Relaxed structures: Fm-3m CdF2(111) on Fm-3m Na2Te(111)

7 cells of CdF2(111) on 4 of Na2Te(111), with [12-3] along [10-1]; the film is strained by +1.5% and +1.5% in the plane and −1.7% along its normal. The learned potential PET-MAD placed the film on the substrate, for up to three pairs of terminations. DFT then relaxed up to 6 Å on each side of the interface, with the rest of the substrate held and the rest of the film rigid, and the same atoms of each slab alone.

The interface (42 Cd, 84 F, 40 Na and 20 Te atoms), relaxed in r2SCAN+rVV10:
186
Lattice="10.2155 0 0 -5.1078 8.8469 0 0 0 51.2" pbc="T T F"
Na 2.556 1.477 6.879
Na 7.664 1.477 6.879
Na 0.002 5.901 6.879
Na 5.11 5.901 6.879
Te 0.004 2.951 7.749
Te 5.112 2.951 7.749
Te -2.55 7.375 7.749
Te 2.558 7.375 7.749
Na 0.007 0.006 8.849
Na 5.115 0.006 8.849
Na -2.547 4.429 8.849
Na 2.561 4.429 8.849
Na -0.004 2.945 10.911
Na 5.103 2.945 10.911
Na -2.558 7.369 10.911
Na 2.549 7.369 10.911
Te 0 0 11.96
Te 5.108 0 11.96
Te -2.554 4.423 11.96
Te 2.554 4.423 11.96
Na 2.554 1.474 13.003
Na 7.662 1.474 13.003
Na 0 5.898 13.003
Na 5.108 5.898 13.003
Na 0 0 15.088
Na 5.108 0 15.088
Na -2.554 4.423 15.088
Na 2.554 4.423 15.088
Te 2.554 1.474 16.13
Te 7.662 1.474 16.13
Te 0 5.898 16.13
Te 5.108 5.898 16.13
Na 0 2.949 17.173
Na 5.108 2.949 17.173
Na -2.554 7.372 17.173
Na 2.554 7.372 17.173
Na 2.554 1.474 19.258
Na 7.662 1.474 19.258
Na 0 5.898 19.258
Na 5.108 5.898 19.258
Te 0 2.949 20.301
Te 5.108 2.949 20.301
Te -2.554 7.372 20.301
Te 2.554 7.372 20.301
Na 0.006 0 21.367
Na 5.095 0.017 21.353
Na 2.558 4.425 21.366
Na 7.654 4.409 21.359
Na 5.09 2.97 23.424
Na 0.003 3.029 23.497
Na -2.507 7.307 23.481
Na 2.467 7.364 23.488
Te 5.028 0.027 24.45
Te 7.66 4.357 24.454
Te 2.551 4.492 24.479
Te -5.075 8.839 24.858
Na 7.538 1.386 25.389
Na 2.564 1.622 25.354
Na 5.224 5.843 25.405
Na -0.054 5.906 25.774
F 7.9 0.472 27.393
F -0.884 4.43 27.405
F 6.024 6.332 27.439
F 1.921 1.732 27.455
F -0.426 7.636 27.529
F 5.347 2.819 27.594
F 2.436 5.452 27.708
Cd -4.891 8.78 27.84
Cd 3.931 1.1 28.306
Cd 1.039 3.719 28.318
Cd -1.979 6.188 28.337
Cd 7.471 2.417 28.387
Cd 4.58 4.91 28.37
Cd 1.708 7.497 28.379
F -0.523 2.003 28.84
F -2.747 8.306 28.845
F 3.954 7.243 28.942
F 5.986 0.69 29.136
F 3.2 3.278 29.13
F 6.914 4.459 29.086
F 0.293 5.81 29.227
F -4.829 8.806 30.512
F 3.832 1.123 30.595
F 7.56 2.384 30.638
F 0.956 3.611 30.598
F 4.662 5.023 30.602
F -1.999 6.268 30.607
F 1.779 7.513 30.66
Cd -0.465 1.973 31.303
Cd 3.945 7.127 31.305
Cd -2.721 8.342 31.301
Cd 6.067 0.725 31.392
Cd 3.15 3.265 31.375
Cd 6.827 4.547 31.375
Cd 0.258 5.796 31.398
F 8.307 0.335 32.111
F 1.706 1.579 32.119
F 5.344 2.856 32.076
F -1.216 4.12 32.086
F 2.449 5.361 32.087
F 6.073 6.671 32.104
F -0.488 7.901 32.098
F 6.087 0.747 33.638
F -0.48 2.011 33.638
F 3.168 3.275 33.638
F 6.817 4.539 33.638
F 0.249 5.803 33.638
F 3.898 7.066 33.638
F -2.669 8.33 33.638
Cd 8.275 0.326 34.39
Cd 1.708 1.59 34.39
Cd 5.356 2.854 34.39
Cd -1.211 4.118 34.39
Cd 2.438 5.381 34.39
Cd 6.086 6.645 34.39
Cd -0.481 7.909 34.39
F 3.897 1.168 35.142
F 7.546 2.432 35.142
F 0.979 3.696 35.142
F 4.627 4.96 35.142
F -1.94 6.224 35.142
F 1.708 7.487 35.142
F -4.859 8.751 35.142
F 8.276 0.326 36.689
F 1.709 1.59 36.689
F 5.357 2.854 36.689
F -1.21 4.117 36.689
F 2.438 5.381 36.689
F 6.087 6.645 36.689
F -0.48 7.909 36.689
Cd 3.897 1.169 37.441
Cd 7.545 2.433 37.441
Cd 0.978 3.696 37.441
Cd 4.627 4.96 37.441
Cd -1.94 6.224 37.441
Cd 1.708 7.488 37.441
Cd -4.859 8.752 37.441
F 6.087 0.747 38.194
F -0.481 2.011 38.194
F 3.168 3.275 38.194
F 6.816 4.538 38.194
F 0.249 5.802 38.194
F 3.898 7.066 38.194
F -2.67 8.33 38.194
F 3.897 1.169 39.727
F 7.546 2.433 39.727
F 0.978 3.697 39.727
F 4.627 4.96 39.727
F -1.94 6.224 39.727
F 1.708 7.488 39.727
F -4.859 8.752 39.727
Cd 6.087 0.748 40.485
Cd -0.48 2.012 40.485
Cd 3.168 3.276 40.485
Cd 6.816 4.539 40.485
Cd 0.249 5.803 40.485
Cd 3.898 7.067 40.485
Cd -2.67 8.331 40.485
F 8.276 0.327 41.221
F 1.709 1.591 41.221
F 5.357 2.855 41.221
F -1.21 4.119 41.221
F 2.439 5.383 41.221
F 6.087 6.646 41.221
F -0.48 7.91 41.221
F 6.089 0.748 42.764
F -0.478 2.012 42.764
F 3.17 3.276 42.764
F 6.818 4.54 42.764
F 0.251 5.803 42.764
F 3.9 7.067 42.764
F -2.667 8.331 42.764
Cd 8.278 0.327 43.531
Cd 1.711 1.591 43.531
Cd 5.359 2.855 43.531
Cd -1.208 4.119 43.531
Cd 2.441 5.383 43.531
Cd 6.089 6.646 43.531
Cd -0.478 7.91 43.531
F 3.899 1.17 44.274
F 7.547 2.434 44.274
F 0.98 3.698 44.274
F 4.628 4.962 44.274
F -1.939 6.225 44.274
F 1.71 7.489 44.274
F -4.857 8.753 44.274

The strained slab of Fm-3m CdF2(111) alone (42 Cd and 84 F atoms), relaxed in r2SCAN+rVV10:
126
Lattice="10.2155 0 0 -5.1078 8.8469 0 0 0 30.24" pbc="T T F"
F 8.271 0.328 6.777
F 1.702 1.592 6.778
F 5.351 2.857 6.777
F -1.216 4.121 6.777
F 2.433 5.383 6.777
F 6.082 6.649 6.777
F -0.486 7.912 6.777
Cd 3.892 1.172 7.521
Cd 7.541 2.435 7.52
Cd 0.973 3.699 7.521
Cd 4.622 4.963 7.521
Cd -1.945 6.227 7.521
Cd 1.703 7.49 7.521
Cd -4.864 8.754 7.523
F 6.081 0.75 8.264
F -0.486 2.014 8.264
F 3.162 3.279 8.264
F 6.811 4.542 8.265
F 0.244 5.805 8.264
F 3.892 7.069 8.265
F -2.674 8.333 8.264
F 3.892 1.171 9.813
F 7.54 2.435 9.812
F 0.973 3.698 9.813
F 4.621 4.962 9.813
F -1.946 6.226 9.813
F 1.703 7.489 9.813
F -4.864 8.753 9.814
Cd 6.081 0.749 10.557
Cd -0.486 2.013 10.557
Cd 3.162 3.277 10.557
Cd 6.811 4.541 10.557
Cd 0.243 5.804 10.557
Cd 3.892 7.069 10.557
Cd -2.676 8.333 10.557
F 8.27 0.328 11.302
F 1.704 1.593 11.302
F 5.351 2.856 11.301
F -1.216 4.119 11.302
F 2.433 5.383 11.301
F 6.081 6.647 11.302
F -0.487 7.911 11.302
F 6.081 0.749 12.842
F -0.486 2.013 12.842
F 3.162 3.276 12.842
F 6.811 4.54 12.842
F 0.244 5.804 12.842
F 3.892 7.068 12.842
F -2.675 8.332 12.842
Cd 8.269 0.328 13.594
Cd 1.702 1.591 13.594
Cd 5.351 2.855 13.594
Cd -1.216 4.119 13.594
Cd 2.432 5.383 13.594
Cd 6.08 6.647 13.594
Cd -0.487 7.911 13.594
F 3.892 1.17 14.346
F 7.54 2.433 14.346
F 0.973 3.697 14.346
F 4.621 4.961 14.346
F -1.946 6.225 14.346
F 1.703 7.489 14.346
F -4.864 8.753 14.346
F 8.27 0.327 15.893
F 1.703 1.591 15.893
F 5.351 2.855 15.893
F -1.216 4.119 15.893
F 2.433 5.383 15.893
F 6.081 6.647 15.893
F -0.486 7.91 15.893
Cd 3.891 1.17 16.646
Cd 7.54 2.434 16.646
Cd 0.973 3.698 16.646
Cd 4.621 4.962 16.646
Cd -1.946 6.225 16.646
Cd 1.702 7.489 16.646
Cd -4.865 8.753 16.646
F 6.081 0.748 17.398
F -0.486 2.012 17.398
F 3.162 3.276 17.398
F 6.81 4.54 17.398
F 0.243 5.804 17.398
F 3.892 7.068 17.398
F -2.675 8.332 17.398
F 3.891 1.17 18.931
F 7.54 2.434 18.931
F 0.972 3.698 18.931
F 4.621 4.962 18.931
F -1.946 6.226 18.931
F 1.702 7.489 18.931
F -4.865 8.753 18.931
Cd 6.081 0.749 19.689
Cd -0.486 2.013 19.689
Cd 3.162 3.277 19.689
Cd 6.81 4.541 19.689
Cd 0.243 5.805 19.689
Cd 3.892 7.068 19.689
Cd -2.676 8.332 19.689
F 8.27 0.329 20.425
F 1.703 1.593 20.425
F 5.352 2.856 20.425
F -1.216 4.12 20.425
F 2.433 5.384 20.425
F 6.081 6.648 20.425
F -0.486 7.912 20.425
F 6.083 0.749 21.968
F -0.484 2.013 21.968
F 3.164 3.277 21.968
F 6.813 4.541 21.968
F 0.246 5.805 21.968
F 3.894 7.069 21.968
F -2.673 8.332 21.968
Cd 8.272 0.329 22.735
Cd 1.705 1.592 22.735
Cd 5.354 2.856 22.735
Cd -1.214 4.12 22.735
Cd 2.435 5.384 22.735
Cd 6.083 6.648 22.735
Cd -0.484 7.912 22.735
F 3.893 1.171 23.479
F 7.541 2.435 23.479
F 0.974 3.699 23.479
F 4.622 4.963 23.479
F -1.945 6.227 23.479
F 1.704 7.491 23.479
F -4.863 8.754 23.479
